Relaxed surfaces of BaLa2W6Si6C3 (P4/mmm)

Miller indices refer to the conventional cell with roughly a = 4.2 Å, c = 16.8 Å. A slab's termination, or an adsorbate's site, needn't be the most stable one. Unless it was free, the lattice is the bulk crystal's, which may come from another functional.

A (001) slab with Ba beyond the crystal's formula (Ba2C3La2Si6W6), relaxed in r2SCAN:
19
Lattice="4.2315 0 0 0 4.2315 0 0 0 32.6843" pbc="T T F"
Ba 0 0 7.917
Si 2.116 2.116 9.289
C 0 0 10.795
W 2.116 0 10.858
W 0 2.116 10.858
Si 2.116 2.116 12.35
La 0 0 13.603
Si 2.116 2.116 14.825
C 0 0 16.342
W 2.116 0 16.342
W 0 2.116 16.342
Si 2.116 2.116 17.859
La 0 0 19.081
Si 2.116 2.116 20.334
W 2.116 0 21.826
W 0 2.116 21.826
C 0 0 21.889
Si 2.116 2.116 23.395
Ba 0 0 24.768
